Relaxed structures from a DFT study of these cases:
- rutile TiO2 with 1 Hf for Ti in 16 formula units; stress-free
- anatase TiO2 with 1 Hf for Ti in 16 formula units; stress-free
- α-PbO2-type TiO2 with 1 Hf for Ti in 16 formula units; stress-free
- brookite TiO2 with 1 Hf for Ti in 16 formula units; stress-free

They can include metastable forms, forms that only their symmetry keeps from distorting, and reference structures, such as a clean host or a free molecule. Many lattices were held, and may come from another functional. Learned potentials proposed many of the starting structures, and made any amorphous part.

A crystal, started in the rutile structure (HfTi15O32), relaxed in PBEsol with the lattice free:
{"group": "Fmm2", "cell": {"a": 13.02, "b": 13.044, "c": 11.837}, "sites": [["Hf", "4a", 0, 0, 0.3765], ["O", "8c", 0, 0.1507, 0.877], ["O", "8c", 0, 0.1526, 0.6265], ["O", "8c", 0, 0.1527, 0.1277], ["O", "8c", 0, 0.1577, 0.3771], ["O", "8d", 0.0978, 0, 0.7535], ["O", "8d", 0.098, 0, 0.0005], ["O", "8d", 0.1003, 0, 0.243], ["O", "8d", 0.1004, 0, 0.5107], ["O", "16e", 0.1524, 0.2488, 0.0019], ["O", "16e", 0.1524, 0.2489, 0.7522], ["O", "16e", 0.2478, 0.0976, 0.3769], ["O", "16e", 0.2498, 0.0982, 0.6269], ["Ti", "4a", 0, 0, 0.1212], ["Ti", "4a", 0, 0, 0.6308], ["Ti", "4a", 0, 0, 0.8755], ["Ti", "8b", 0.25, 0.25, 0.1226], ["Ti", "8b", 0.25, 0.25, 0.3726], ["Ti", "8c", 0, 0.2467, 0.0004], ["Ti", "8c", 0, 0.2472, 0.7491], ["Ti", "8d", 0.2491, 0, 0.2452], ["Ti", "8d", 0.2497, 0, 0.4965]]}

A crystal, started in the rutile structure (HfTi15O32), relaxed in r2SCAN+rVV10 with the lattice free:
{"group": "Fmmm", "cell": {"a": 11.876, "b": 12.997, "c": 13.017}, "sites": [["Hf", "4a", 0, 0, 0], ["O", "8i", 0, 0, 0.1578], ["O", "8i", 0, 0, 0.3494], ["O", "16j", 0.25, 0.25, 0.0981], ["O", "16m", 0, 0.2477, 0.0974], ["O", "16n", 0.2494, 0, 0.1525], ["O", "16o", 0.1236, 0.0979, 0.5], ["O", "16o", 0.1335, 0.1004, 0], ["O", "32p", 0.1249, 0.1524, 0.2512], ["Ti", "4b", 0, 0, 0.5], ["Ti", "8c", 0, 0.25, 0.25], ["Ti", "8f", 0.25, 0.25, 0.25], ["Ti", "8g", 0.2454, 0, 0.5], ["Ti", "16n", 0.1256, 0, 0.253], ["Ti", "16o", 0.1257, 0.2495, 0]]}

A crystal, started in the rutile structure (HfTi15O32), relaxed in LDA with the lattice free:
{"group": "Fmmm", "cell": {"a": 11.752, "b": 12.907, "c": 12.925}, "sites": [["Hf", "4a", 0, 0, 0], ["O", "8i", 0, 0, 0.1578], ["O", "8i", 0, 0, 0.3496], ["O", "16j", 0.25, 0.25, 0.0983], ["O", "16m", 0, 0.2477, 0.0976], ["O", "16n", 0.2492, 0, 0.1524], ["O", "16o", 0.1235, 0.0982, 0.5], ["O", "16o", 0.134, 0.1006, 0], ["O", "32p", 0.1249, 0.1522, 0.2513], ["Ti", "4b", 0, 0, 0.5], ["Ti", "8c", 0, 0.25, 0.25], ["Ti", "8f", 0.25, 0.25, 0.25], ["Ti", "8g", 0.2454, 0, 0.5], ["Ti", "16n", 0.1257, 0, 0.2531], ["Ti", "16o", 0.1256, 0.2497, 0]]}

A crystal, started in the columbite structure (HfTi15O32), relaxed in PBEsol with the lattice free:
{"group": "C2", "cell": {"a": 9.127, "b": 11.023, "c": 9.795, "beta": 90.23}, "sites": [["Hf", "2b", 0, 0.413, 0.5], ["O", "4c", 0.1124, 0.9438, 0.6664], ["O", "4c", 0.1135, 0.0613, 0.914], ["O", "4c", 0.1135, 0.5613, 0.9186], ["O", "4c", 0.1135, 0.9432, 0.1648], ["O", "4c", 0.1148, 0.4417, 0.1649], ["O", "4c", 0.1148, 0.061, 0.4161], ["O", "4c", 0.1154, 0.5633, 0.4125], ["O", "4c", 0.1192, 0.4459, 0.6744], ["O", "4c", 0.1314, 0.6921, 0.6671], ["O", "4c", 0.1328, 0.1955, 0.6615], ["O", "4c", 0.1341, 0.8102, 0.9174], ["O", "4c", 0.1353, 0.8122, 0.4151], ["O", "4c", 0.1359, 0.3105, 0.9159], ["O", "4c", 0.1369, 0.1915, 0.1643], ["O", "4c", 0.1376, 0.6928, 0.1652], ["O", "4c", 0.1465, 0.3053, 0.4084], ["Ti", "2a", 0, 0.4124, 0], ["Ti", "2a", 0, 0.915, 0], ["Ti", "2b", 0, 0.9141, 0.5], ["Ti", "4c", 0.0001, 0.0916, 0.252], ["Ti", "4c", 0.0002, 0.5906, 0.7551], ["Ti", "4c", 0.2458, 0.8402, 0.7534], ["Ti", "4c", 0.2469, 0.8393, 0.2482], ["Ti", "4c", 0.2479, 0.1633, 0.9997], ["Ti", "4c", 0.2485, 0.6651, 0.5029]]}

A crystal, started in the columbite structure (HfTi15O32), loosely relaxed in r2SCAN+rVV10 with the lattice free:
{"group": "C2", "cell": {"a": 9.121, "b": 11.024, "c": 9.807, "beta": 90.24}, "sites": [["Hf", "2b", 0, 0.4125, 0.5], ["O", "4c", 0.1128, 0.9443, 0.6662], ["O", "4c", 0.1138, 0.5609, 0.9183], ["O", "4c", 0.1139, 0.0609, 0.9137], ["O", "4c", 0.114, 0.9437, 0.1646], ["O", "4c", 0.1152, 0.442, 0.1647], ["O", "4c", 0.1153, 0.0607, 0.4158], ["O", "4c", 0.1158, 0.5627, 0.4124], ["O", "4c", 0.1194, 0.4461, 0.6739], ["O", "4c", 0.1308, 0.6925, 0.6669], ["O", "4c", 0.1324, 0.1961, 0.6612], ["O", "4c", 0.1337, 0.8099, 0.9172], ["O", "4c", 0.1351, 0.8119, 0.415], ["O", "4c", 0.1355, 0.3101, 0.9156], ["O", "4c", 0.1366, 0.1919, 0.164], ["O", "4c", 0.1373, 0.6931, 0.165], ["O", "4c", 0.1461, 0.305, 0.408], ["Ti", "2a", 0, 0.4123, 0], ["Ti", "2a", 0, 0.9149, 0], ["Ti", "2b", 0, 0.9141, 0.5], ["Ti", "4c", 0.0001, 0.5906, 0.7548], ["Ti", "4c", 0.0002, 0.0918, 0.252], ["Ti", "4c", 0.2457, 0.8402, 0.7534], ["Ti", "4c", 0.247, 0.8396, 0.2481], ["Ti", "4c", 0.2481, 0.1632, 0.9997], ["Ti", "4c", 0.2483, 0.6651, 0.5028]]}

A crystal, started in the columbite structure (HfTi15O32), loosely relaxed in LDA with the lattice free:
{"group": "C2", "cell": {"a": 9.059, "b": 10.914, "c": 9.726, "beta": 90.26}, "sites": [["Hf", "2b", 0, 0.4123, 0.5], ["O", "4c", 0.1123, 0.9442, 0.6666], ["O", "4c", 0.1133, 0.061, 0.914], ["O", "4c", 0.1134, 0.9436, 0.1652], ["O", "4c", 0.1134, 0.5609, 0.9189], ["O", "4c", 0.1147, 0.442, 0.165], ["O", "4c", 0.1148, 0.0607, 0.4163], ["O", "4c", 0.1153, 0.563, 0.4123], ["O", "4c", 0.1192, 0.4465, 0.6745], ["O", "4c", 0.1313, 0.6925, 0.6673], ["O", "4c", 0.1327, 0.1961, 0.6612], ["O", "4c", 0.134, 0.8098, 0.9179], ["O", "4c", 0.1355, 0.8119, 0.4153], ["O", "4c", 0.136, 0.3103, 0.9157], ["O", "4c", 0.1371, 0.1919, 0.1643], ["O", "4c", 0.1378, 0.6929, 0.1654], ["O", "4c", 0.1467, 0.3049, 0.4079], ["Ti", "2a", 0, 0.4129, 0], ["Ti", "2a", 0, 0.9161, 0], ["Ti", "2b", 0, 0.9149, 0.5], ["Ti", "4c", 0.0003, 0.5898, 0.755], ["Ti", "4c", 0.0004, 0.0911, 0.2521], ["Ti", "4c", 0.2454, 0.8396, 0.7538], ["Ti", "4c", 0.247, 0.8386, 0.2484], ["Ti", "4c", 0.2479, 0.6655, 0.5028], ["Ti", "4c", 0.2482, 0.164, 0.9996]]}

A crystal, started in the brookite structure (1 Hf, 32 O and 15 Ti atoms), relaxed in PBEsol with the lattice free:
48
Lattice="0.0008 5.4484 5.1298 0.008 5.4727 -5.1557 -9.2132 -0.0074 0.0064" pbc="T T T"
Ti -1.132 4.94 -4.431
O -9.072 6.245 -4.184
O -4.438 6.311 -3.558
Ti -5.728 5.01 -3.356
O -2.055 4.866 -2.755
O -2.409 7.59 -2.765
O -6.722 3.383 -2.534
O -7.027 6.065 -2.387
Ti -1.13 3.241 -1.884
Ti -3.334 6.008 -1.887
Ti -1.138 8.728 -1.879
O -4.63 4.697 -1.708
O -9.064 1.911 -1.629
O -9.072 7.371 -1.63
O -0.023 4.641 -0.963
O -4.447 7.38 -0.959
O -4.364 1.882 -0.933
Hf -5.786 3.277 -0.74
Ti -7.991 5.991 -0.726
Ti -5.742 8.696 -0.733
O -2.402 0.572 -0.178
O -2.042 3.323 -0.198
O -2.436 6.041 -0.195
O -2.07 8.77 -0.213
O -7.049 7.601 0.149
O -6.656 10.328 0.12
O -7.099 2.063 0.233
O -6.682 4.91 0.224
Ti -3.339 2.229 0.707
Ti -1.131 4.928 0.689
Ti -3.368 7.674 0.693
O -9.066 6.249 0.927
O -4.641 9.007 0.913
O -4.594 3.558 0.982
O -0.043 3.527 1.622
O -4.45 6.276 1.628
O -0.071 8.965 1.593
Ti -7.979 7.656 1.826
Ti -7.991 2.198 1.897
Ti -5.717 4.966 1.906
O -2.045 4.847 2.372
O -2.42 7.577 2.361
O -6.676 3.325 2.755
O -7.02 6.086 2.771
Ti -3.337 5.966 3.287
O -4.636 4.642 3.513
O -0.048 4.626 4.193
Ti -8.007 5.962 4.433

A crystal, started in the brookite structure (1 Hf, 32 O and 15 Ti atoms), loosely relaxed in r2SCAN+rVV10 with the lattice free:
48
Lattice="0.001 5.4488 5.1341 0.0074 5.4732 -5.1601 -9.211 -0.0071 0.0057" pbc="T T T"
Ti -1.134 4.94 -4.433
O -9.074 6.251 -4.193
O -4.442 6.316 -3.557
Ti -5.729 5.009 -3.361
O -2.059 4.86 -2.76
O -2.405 7.585 -2.769
O -6.724 3.389 -2.533
O -7.021 6.073 -2.389
Ti -1.131 3.242 -1.883
Ti -3.336 6.006 -1.886
Ti -1.139 8.727 -1.879
O -4.626 4.691 -1.712
O -9.065 1.907 -1.634
O -9.073 7.367 -1.636
O -0.02 4.637 -0.96
O -4.451 7.375 -0.957
O -4.368 1.875 -0.93
Hf -5.783 3.275 -0.743
Ti -7.989 5.991 -0.728
Ti -5.74 8.698 -0.737
O -2.396 0.581 -0.179
O -2.045 3.33 -0.198
O -2.432 6.049 -0.196
O -2.073 8.779 -0.214
O -7.045 7.596 0.148
O -6.658 10.324 0.121
O -7.092 2.059 0.232
O -6.684 4.903 0.224
Ti -3.338 2.228 0.71
Ti -1.131 4.929 0.693
Ti -3.367 7.673 0.695
O -9.067 6.256 0.925
O -4.636 9.013 0.909
O -4.591 3.564 0.977
O -0.04 3.533 1.626
O -4.453 6.282 1.633
O -0.067 8.972 1.598
Ti -7.976 7.66 1.824
Ti -7.989 2.197 1.895
Ti -5.718 4.966 1.904
O -2.049 4.841 2.373
O -2.416 7.572 2.363
O -6.677 3.332 2.755
O -7.013 6.094 2.773
Ti -3.337 5.967 3.291
O -4.631 4.637 3.512
O -0.043 4.622 4.199
Ti -8.005 5.962 4.433

A crystal, started in the brookite structure (1 Hf, 32 O and 15 Ti atoms), loosely relaxed in LDA with the lattice free:
48
Lattice="0.0005 5.4007 5.0911 0.0089 5.4255 -5.1175 -9.1408 -0.0079 0.0076" pbc="T T T"
Ti -1.124 4.886 -4.395
O -8.999 6.191 -4.148
O -4.4 6.258 -3.535
Ti -5.682 4.958 -3.335
O -2.037 4.824 -2.731
O -2.388 7.525 -2.743
O -6.671 3.36 -2.523
O -6.97 6.014 -2.37
Ti -1.12 3.224 -1.869
Ti -3.31 5.966 -1.87
Ti -1.129 8.66 -1.862
O -4.593 4.658 -1.695
O -8.991 1.894 -1.612
O -9.001 7.306 -1.613
O -0.022 4.6 -0.958
O -4.411 7.315 -0.955
O -4.33 1.865 -0.929
Hf -5.742 3.25 -0.739
Ti -7.924 5.947 -0.721
Ti -5.696 8.63 -0.73
O -2.383 0.572 -0.172
O -2.027 3.296 -0.195
O -2.416 5.991 -0.189
O -2.055 8.697 -0.208
O -6.994 7.534 0.145
O -6.603 10.237 0.113
O -7.042 2.042 0.232
O -6.631 4.87 0.224
Ti -3.31 2.199 0.702
Ti -1.12 4.876 0.684
Ti -3.341 7.595 0.692
O -8.993 6.194 0.925
O -4.606 8.929 0.909
O -4.561 3.528 0.977
O -0.045 3.497 1.606
O -4.412 6.22 1.614
O -0.072 8.885 1.577
Ti -7.916 7.577 1.812
Ti -7.932 2.167 1.883
Ti -5.671 4.908 1.889
O -2.4 7.51 2.347
O -2.029 4.804 2.356
O -6.626 3.298 2.731
O -6.962 6.036 2.749
Ti -3.309 5.919 3.261
O -4.598 4.599 3.492
O -0.05 4.585 4.159
Ti -7.946 5.916 4.397
